Relaxed structures from a DFT study of these cases:
- the reaction Hf(NMe2)* + Cl* + HNMe2(g) → Hf(NMe2)2* + HCl(g) at a top Hf atom (originally bonded to 4 O and 3 Cl) on chlorinated monoclinic HfO2(-111), with 9.2 Cl per nm²
- the reaction Hf(NMe2)2* + 2 Cl* → Hf vacancy + HfCl2(NMe2)2(g) at a top Hf atom (originally bonded to 4 O and 3 Cl) on chlorinated monoclinic HfO2(-111), with 9.2 Cl per nm²
- the reaction Hf* + 4 Cl* → Hf vacancy + HfCl4(g) at a top Hf atom (originally bonded to 4 O and 3 Cl) on chlorinated monoclinic HfO2(-111), with 9.2 Cl per nm²
- the reaction Hf* + 4 Cl* + 2 HNMe2(g) → Hf vacancy + HfCl2(NMe2)2(g) + 2 HCl(g) at a top Hf atom (originally bonded to 4 O and 3 Cl) on chlorinated monoclinic HfO2(-111), with 9.2 Cl per nm²
- a top Hf atom (originally bonded to 4 O and 3 Cl) carrying 1 NMe2 (the surface has 1 Cl fewer) on chlorinated monoclinic HfO2(-111), with 9.2 Cl per nm²
- a top Hf atom (originally bonded to 4 O and 3 Cl) carrying 2 NMe2 (the surface has 2 Cl fewer) on chlorinated monoclinic HfO2(-111), with 9.2 Cl per nm²

They can include metastable forms and reference structures, such as a clean host or a free molecule. Learned potentials proposed many of the starting structures, and made any amorphous part.

A slab (C4Cl22H12Hf36N2O60), relaxed in r2SCAN+rVV10 with the first 42 atoms held:
136
Lattice="11.8704 0 0 -4.9449 11.0328 0 0 0 30" pbc="T T F"
Cl 4.511 2.11 6
Cl -1.092 5.788 6.001
Cl 5.171 9.465 6
Cl -0.351 2.509 6.469
Cl 5.913 6.187 6.468
Cl 0.31 9.863 6.469
Cl 7.944 3.608 6.684
Cl 2.34 7.286 6.684
Cl -3.265 10.963 6.684
Cl 7.888 0.628 6.99
Cl 2.283 4.305 6.99
Cl -3.322 7.982 6.99
O 10.39 0.469 8.192
Hf 9.594 2.335 8.177
O 4.785 4.146 8.191
Hf 3.989 6.012 8.177
O -0.821 7.824 8.192
Hf -1.616 9.69 8.177
Hf 3.752 2.41 8.281
Hf -1.853 6.087 8.281
Hf 4.413 9.765 8.281
O 4.139 0.48 8.472
O -1.466 4.158 8.473
O 4.799 7.835 8.473
Hf 6.124 0.074 8.667
Hf 0.519 3.752 8.666
Hf 6.784 7.429 8.666
O 1.78 2.051 8.759
O 8.045 5.729 8.76
O 2.44 9.406 8.759
Hf 0.452 0.42 8.874
Hf 6.717 4.098 8.874
Hf 1.112 7.775 8.874
O 5.896 2.092 9.122
O 0.29 5.77 9.121
O 6.556 9.447 9.121
O -0.585 2.196 9.509
O 5.681 5.873 9.509
O 0.076 9.551 9.509
O 8.383 2.891 9.671
O 2.777 6.569 9.671
O -2.828 10.246 9.671
O 3.769 2.911 10.375
O -1.845 6.602 10.393
O 4.422 10.281 10.381
O 6.625 0.2 10.749
O 1.014 3.855 10.736
O 7.283 7.547 10.752
O 0.229 0.287 10.986
O 6.495 3.972 10.99
O 0.888 7.645 10.984
Hf 5.451 2.039 11.285
Hf -0.176 5.709 11.268
Hf 6.101 9.386 11.276
O 4.191 0.414 11.45
O -1.412 4.089 11.459
O 4.865 7.763 11.463
Hf -0.274 2.313 11.621
Hf 0.381 9.665 11.609
Hf 8.519 3.507 11.68
Hf 6.002 5.999 11.687
Hf 2.945 7.163 11.66
Hf -2.677 10.825 11.66
O 9.67 1.707 11.831
O -1.54 9.037 11.836
Hf 2.834 3.723 11.944
O 4.061 5.366 11.862
Hf 8.434 0.082 11.964
Hf -2.791 7.392 11.995
O 1.76 1.808 12.297
O 8.031 5.512 12.283
O 2.429 9.178 12.258
O 7.237 1.93 12.525
O 1.624 5.576 12.456
O -3.98 9.246 12.507
O 4.528 2.885 12.874
O -1.086 6.51 12.906
O 5.14 10.198 12.874
O -0.103 2.915 13.641
O 0.515 10.225 13.621
O 6.105 6.481 13.719
O -2.369 10.901 13.74
O 8.812 3.626 13.785
O 3.231 7.226 13.755
O 7.957 0.005 14.121
O 2.423 3.685 14.082
O -3.238 7.359 14.172
Hf 2.242 9.035 14.349
Hf 1.535 1.66 14.408
Hf 2.098 5.698 14.439
O 0.193 0.067 14.451
Hf 7.741 5.386 14.511
Hf -3.494 9.385 14.537
Hf 7.707 2.034 14.572
O 6.424 3.753 14.571
O 0.887 7.409 14.562
O 9.692 1.621 14.759
O -1.521 8.957 14.905
O 3.504 1.601 14.965
Hf 4.425 3.393 15
Hf -1.083 7.034 15.014
Hf 5.12 10.71 14.962
Hf -1.376 3.447 15.115
O 4.092 8.954 15.128
Hf -0.678 10.779 15.126
O -2.152 5.332 15.246
O 3.946 5.354 15.24
Hf 4.959 7.094 15.488
Cl 0.492 5.015 16.174
Cl 5.928 1.503 16.276
Cl 6.643 8.954 16.266
N 6.785 5.913 16.438
Cl 1.146 9.615 16.545
Cl 0.189 2.077 16.591
H 2.349 7.078 16.556
H 8.419 7.261 16.749
Cl 8.622 3.182 16.828
H 5.968 3.972 16.817
Cl -2.604 10.682 16.81
Cl 3.354 3.292 17.26
C 6.125 4.921 17.32
C 7.829 6.531 17.286
Cl 4.358 11.018 17.26
N 4.281 7.306 17.409
Cl -1.023 7.412 17.431
C 2.878 6.978 17.525
H 8.52 5.767 17.642
H 5.17 5.274 17.695
H 2.703 5.954 17.881
H 6.765 4.678 18.168
H 7.405 7.038 18.154
H 2.345 7.684 18.171
H 5.815 8.043 18.644
C 4.816 7.619 18.716
H 4.184 8.364 19.214
H 4.867 6.733 19.369

A slab (C4Cl22H12Hf36N2O60), relaxed in r2SCAN+rVV10 with the first 42 atoms held:
136
Lattice="11.8704 0 0 -4.9449 11.0328 0 0 0 30" pbc="T T F"
Cl 4.511 2.11 6
Cl -1.092 5.788 6.001
Cl 5.171 9.465 6
Cl -0.351 2.509 6.469
Cl 5.913 6.187 6.468
Cl 0.31 9.863 6.469
Cl 7.944 3.608 6.684
Cl 2.34 7.286 6.684
Cl -3.265 10.963 6.684
Cl 7.888 0.628 6.99
Cl 2.283 4.305 6.99
Cl -3.322 7.982 6.99
O 10.39 0.469 8.192
Hf 9.594 2.335 8.177
O 4.785 4.146 8.191
Hf 3.989 6.012 8.177
O -0.821 7.824 8.192
Hf -1.616 9.69 8.177
Hf 3.752 2.41 8.281
Hf -1.853 6.087 8.281
Hf 4.413 9.765 8.281
O 4.139 0.48 8.472
O -1.466 4.158 8.473
O 4.799 7.835 8.473
Hf 6.124 0.074 8.667
Hf 0.519 3.752 8.666
Hf 6.784 7.429 8.666
O 1.78 2.051 8.759
O 8.045 5.729 8.76
O 2.44 9.406 8.759
Hf 0.452 0.42 8.874
Hf 6.717 4.098 8.874
Hf 1.112 7.775 8.874
O 5.896 2.092 9.122
O 0.29 5.77 9.121
O 6.556 9.447 9.121
O -0.585 2.196 9.509
O 5.681 5.873 9.509
O 0.076 9.551 9.509
O 8.383 2.891 9.671
O 2.777 6.569 9.671
O -2.828 10.246 9.671
O 3.758 2.923 10.366
O -1.861 6.611 10.388
O 4.442 10.275 10.415
O 6.637 0.191 10.742
O 1.003 3.867 10.737
O 7.272 7.55 10.759
O 0.232 0.288 10.997
O 6.49 3.966 10.965
O 0.883 7.648 11.002
Hf 5.456 2.007 11.223
Hf -0.18 5.711 11.294
Hf 6.099 9.375 11.305
O 4.202 0.411 11.454
O -1.42 4.076 11.457
Hf 5.958 5.975 11.546
O 4.844 7.752 11.452
Hf -0.275 2.306 11.627
Hf 0.397 9.661 11.643
Hf 8.528 3.455 11.669
Hf -2.68 10.844 11.681
O 9.674 1.675 11.844
O 4.053 5.364 11.829
Hf 2.893 7.161 11.758
O -1.542 9.056 11.833
Hf 2.769 3.784 11.944
Hf 8.41 0.066 11.993
Hf -2.775 7.449 11.987
O 1.761 1.847 12.305
O 7.958 5.505 12.308
O 2.449 9.187 12.297
O 7.239 1.946 12.496
O 1.575 5.594 12.514
O -3.959 9.293 12.543
O 4.503 2.846 12.792
O -1.177 6.477 12.89
O 5.164 10.147 12.953
O -0.154 2.811 13.643
O 0.518 10.164 13.62
O 8.909 3.591 13.768
O 3.089 7.239 13.829
O -2.338 11.02 13.777
Cl 5.769 6.613 14.015
O 8.031 0.015 14.107
O 2.544 3.801 14.068
O -3.226 7.343 14.145
Hf 1.501 1.708 14.431
Hf 7.893 5.337 14.363
Hf 2.202 9.027 14.443
O 0.223 0.106 14.623
Hf 7.665 2.016 14.637
O 6.511 3.866 14.582
O 0.795 7.541 14.633
Hf -3.429 9.394 14.637
Hf 4.587 3.143 14.74
Hf 1.94 5.752 14.693
O -1.476 8.978 14.901
Hf -1.121 6.963 15.029
Hf 5.128 10.684 14.969
O 5.745 1.464 15.059
O 9.721 1.598 15.055
Hf -1.308 3.553 15.147
O 0.096 5.125 15.089
Hf -0.664 10.923 15.115
O 3.309 1.729 15.39
O -2.36 5.293 15.483
O 3.823 9.201 15.687
Cl 6.666 8.652 16.128
Cl 3.944 4.836 16.363
Cl 0.455 2.57 16.654
Cl 1.015 9.989 16.655
Cl 8.189 3.044 16.901
Cl -2.612 10.568 16.861
Cl 2.172 7.022 17.178
H 5.837 6.343 17.371
Cl -1.249 7.232 17.42
Cl 5.088 11.024 17.603
Hf 3.87 8.806 17.782
C 6.034 6.611 18.408
H 7.1 6.861 18.501
H 7.561 0.603 18.766
N 5.195 7.716 18.834
H 5.841 5.72 19.02
N 2.773 9.6 19.252
H 1.132 10.917 19.422
C 2.229 10.919 19.489
H 2.705 7.643 20.059
H 1.162 8.504 20.077
C 5.511 8.059 20.218
C 2.246 8.626 20.201
H 6.569 8.335 20.305
H 7.444 0.235 20.495
H 4.913 8.902 20.56
H 5.332 7.205 20.885
H 2.446 8.941 21.233

A slab (C4Cl22H12Hf36N2O60), relaxed in r2SCAN+rVV10 with the first 42 atoms held:
136
Lattice="11.8704 0 0 -4.9449 11.0328 0 0 0 30" pbc="T T F"
Cl 4.511 2.11 6
Cl -1.092 5.788 6.001
Cl 5.171 9.465 6
Cl -0.351 2.509 6.469
Cl 5.913 6.187 6.468
Cl 0.31 9.863 6.469
Cl 7.944 3.608 6.684
Cl 2.34 7.286 6.684
Cl -3.265 10.963 6.684
Cl 7.888 0.628 6.99
Cl 2.283 4.305 6.99
Cl -3.322 7.982 6.99
O 10.39 0.469 8.192
Hf 9.594 2.335 8.177
O 4.785 4.146 8.191
Hf 3.989 6.012 8.177
O -0.821 7.824 8.192
Hf -1.616 9.69 8.177
Hf 3.752 2.41 8.281
Hf -1.853 6.087 8.281
Hf 4.413 9.765 8.281
O 4.139 0.48 8.472
O -1.466 4.158 8.473
O 4.799 7.835 8.473
Hf 6.124 0.074 8.667
Hf 0.519 3.752 8.666
Hf 6.784 7.429 8.666
O 1.78 2.051 8.759
O 8.045 5.729 8.76
O 2.44 9.406 8.759
Hf 0.452 0.42 8.874
Hf 6.717 4.098 8.874
Hf 1.112 7.775 8.874
O 5.896 2.092 9.122
O 0.29 5.77 9.121
O 6.556 9.447 9.121
O -0.585 2.196 9.509
O 5.681 5.873 9.509
O 0.076 9.551 9.509
O 8.383 2.891 9.671
O 2.777 6.569 9.671
O -2.828 10.246 9.671
O 3.764 2.912 10.366
O -1.865 6.606 10.395
O 4.443 10.273 10.416
O 6.638 0.193 10.744
O 1.002 3.868 10.737
O 7.274 7.549 10.762
O 0.229 0.282 10.997
O 6.49 3.965 10.965
O 0.885 7.65 11
Hf 5.465 2.002 11.226
Hf -0.194 5.716 11.288
Hf 6.103 9.376 11.308
O 4.843 7.752 11.436
O 4.208 0.412 11.472
O -1.42 4.079 11.47
Hf 5.959 5.973 11.545
Hf -0.276 2.301 11.631
Hf 8.528 3.455 11.671
Hf 2.901 7.178 11.744
Hf 0.401 9.662 11.651
Hf -2.681 10.838 11.686
O 9.67 1.676 11.84
O 4.046 5.364 11.83
O -1.541 9.057 11.826
Hf 2.774 3.769 11.928
Hf 8.414 0.059 11.998
Hf -2.772 7.453 12.005
O 1.76 1.835 12.296
O 7.959 5.504 12.313
O 2.447 9.192 12.297
O 7.237 1.949 12.502
O 1.573 5.593 12.506
O -3.955 9.291 12.549
O 4.517 2.854 12.798
O -1.139 6.516 12.9
O 5.156 10.13 12.956
O -0.165 2.787 13.644
O 0.509 10.121 13.64
O 8.887 3.596 13.772
O 3.066 7.25 13.814
O -2.338 11.015 13.785
O 2.522 3.757 14.037
Cl 5.764 6.625 13.991
O 8.017 0.007 14.108
O -3.225 7.337 14.146
Hf 1.491 1.696 14.432
Hf 7.882 5.342 14.373
Hf 2.213 9.03 14.48
O 0.218 0.088 14.631
Hf 7.654 2.012 14.637
O 6.495 3.879 14.641
Hf 1.907 5.721 14.594
Hf 4.563 3.155 14.74
Hf -3.438 9.384 14.656
O 0.851 7.52 14.845
O -1.478 8.965 14.918
O 5.728 1.468 15.039
O 9.713 1.585 15.01
Hf 5.115 10.668 14.987
O 0.077 5.104 15.054
Hf -1.111 6.956 15.074
Hf -0.671 10.92 15.126
Hf -1.331 3.538 15.152
O 3.302 1.736 15.406
O -2.366 5.296 15.487
O 3.78 9.236 15.764
Cl 6.663 8.608 16.13
Cl 3.833 4.993 16.246
Cl 0.461 2.583 16.644
Cl 1.009 10.026 16.681
Cl 8.258 3.027 16.895
Cl -2.619 10.564 16.867
Cl 10.167 0.087 17.54
Cl -1.247 7.208 17.454
H 5.416 6.502 17.709
Cl 2.283 7.15 17.696
Hf 3.774 9.045 17.983
H 6.903 6.948 18.565
C 5.811 6.861 18.66
N 5.211 8.128 19.026
H 1.009 8.87 19.311
H 5.596 6.095 19.418
N 2.765 10.061 19.405
H 0.729 10.584 19.654
C 1.406 9.737 19.833
H 9.193 0.461 19.899
H 7.535 1.06 19.953
H 6.871 8.813 20.126
C 8.172 0.187 20.154
C 5.792 8.647 20.25
H 5.334 9.594 20.533
H 1.392 9.524 20.91
H 5.653 7.943 21.081
H 3.185 11.022 21.234

A slab (C4Cl22H12Hf36N2O60), relaxed in r2SCAN+rVV10 with the first 42 atoms held:
136
Lattice="11.8704 0 0 -4.9449 11.0328 0 0 0 30" pbc="T T F"
Cl 4.511 2.11 6
Cl -1.092 5.788 6.001
Cl 5.171 9.465 6
Cl -0.351 2.509 6.469
Cl 5.913 6.187 6.468
Cl 0.31 9.863 6.469
Cl 7.944 3.608 6.684
Cl 2.34 7.286 6.684
Cl -3.265 10.963 6.684
Cl 7.888 0.628 6.99
Cl 2.283 4.305 6.99
Cl -3.322 7.982 6.99
O 10.39 0.469 8.192
Hf 9.594 2.335 8.177
O 4.785 4.146 8.191
Hf 3.989 6.012 8.177
O -0.821 7.824 8.192
Hf -1.616 9.69 8.177
Hf 3.752 2.41 8.281
Hf -1.853 6.087 8.281
Hf 4.413 9.765 8.281
O 4.139 0.48 8.472
O -1.466 4.158 8.473
O 4.799 7.835 8.473
Hf 6.124 0.074 8.667
Hf 0.519 3.752 8.666
Hf 6.784 7.429 8.666
O 1.78 2.051 8.759
O 8.045 5.729 8.76
O 2.44 9.406 8.759
Hf 0.452 0.42 8.874
Hf 6.717 4.098 8.874
Hf 1.112 7.775 8.874
O 5.896 2.092 9.122
O 0.29 5.77 9.121
O 6.556 9.447 9.121
O -0.585 2.196 9.509
O 5.681 5.873 9.509
O 0.076 9.551 9.509
O 8.383 2.891 9.671
O 2.777 6.569 9.671
O -2.828 10.246 9.671
O 3.757 2.925 10.372
O -1.86 6.611 10.387
O 4.444 10.276 10.414
O 6.636 0.193 10.741
O 1.005 3.865 10.738
O 7.273 7.55 10.759
O 0.235 0.29 10.998
O 6.49 3.964 10.966
O 0.881 7.647 11.001
Hf 5.453 2.01 11.227
Hf -0.177 5.71 11.293
Hf 6.099 9.373 11.306
O 4.843 7.752 11.444
O 4.2 0.412 11.45
O -1.417 4.075 11.459
Hf 5.96 5.972 11.544
Hf -0.272 2.307 11.631
Hf 0.394 9.663 11.64
Hf 8.531 3.454 11.669
Hf -2.681 10.846 11.682
O 9.677 1.673 11.843
O 4.054 5.362 11.824
Hf 2.894 7.157 11.754
O -1.544 9.059 11.834
Hf 8.409 0.067 11.987
Hf 2.771 3.785 11.955
Hf -2.774 7.45 11.985
O 1.762 1.85 12.317
O 7.968 5.502 12.303
O 2.447 9.188 12.286
O 7.242 1.943 12.496
O 1.576 5.589 12.513
O -3.958 9.298 12.543
O 4.502 2.844 12.802
O -1.173 6.482 12.887
O 5.161 10.139 12.957
O 0.511 10.175 13.617
O -0.155 2.803 13.653
O 8.918 3.582 13.766
O 3.088 7.236 13.82
O -2.336 11.023 13.783
Cl 5.779 6.614 13.987
O 8.03 0.009 14.099
O 2.557 3.816 14.094
O -3.221 7.347 14.142
Hf 1.492 1.703 14.443
Hf 7.895 5.331 14.356
Hf 2.2 9.029 14.423
O 0.218 0.103 14.634
Hf 7.668 2.011 14.634
O 6.52 3.856 14.557
O 0.795 7.548 14.631
Hf -3.428 9.394 14.636
Hf 1.943 5.758 14.703
Hf 4.587 3.152 14.753
O -1.47 8.984 14.911
Hf -1.121 6.964 15.019
Hf 5.111 10.656 14.971
O 5.746 1.47 15.069
O 9.721 1.576 15.067
O 0.097 5.123 15.089
Hf -0.664 10.928 15.118
Hf -1.316 3.547 15.158
O 3.308 1.732 15.401
O -2.354 5.298 15.466
O 3.786 9.178 15.688
Cl 6.622 8.645 16.068
Cl 4.098 4.93 16.339
Cl 0.446 2.561 16.668
Cl 1.075 10.034 16.653
Cl 8.231 3.083 16.877
Cl -2.621 10.561 16.869
Cl 2.103 6.945 17.168
Cl -1.296 7.236 17.413
Cl 4.928 10.994 17.666
Hf 3.737 8.79 17.824
H 6.881 9.133 18.705
H 7.293 7.412 18.761
N 5.216 7.843 18.789
H 0.623 8.688 18.894
C 6.589 8.172 19.125
H 5.36 5.783 19.246
H 3.725 6.439 19.35
N 2.599 9.202 19.439
C 4.777 6.667 19.535
C 1.17 9.177 19.697
H 0.763 10.189 19.829
H 6.702 8.228 20.216
H 4.386 9.663 20.485
H 4.903 6.821 20.615
H 0.971 8.621 20.622
C 3.307 9.634 20.642
H 2.987 10.643 20.934
H 3.097 8.96 21.483

A molecule (C4Cl2H12HfN2), relaxed in r2SCAN+rVV10:
21
C4Cl2H12HfN2
Hf -0.291 0.386 1.221
Cl 0.72 -0.362 3.207
Cl -2.137 1.819 1.565
N 1.051 1.255 0.043
C 0.499 1.861 -1.159
C 2.483 1.435 0.165
H -0.583 1.696 -1.218
H 0.948 1.43 -2.063
H 0.664 2.945 -1.175
H 2.849 0.968 1.08
H 3.011 0.985 -0.685
H 2.746 2.5 0.194
N -0.945 -1.185 0.188
C -0.648 -1.718 -1.121
C -1.959 -1.952 0.895
H -1.541 -1.731 -1.76
H -0.276 -2.749 -1.054
H 0.117 -1.114 -1.611
H -1.639 -2.99 1.051
H -2.911 -1.958 0.35
H -2.157 -1.522 1.885
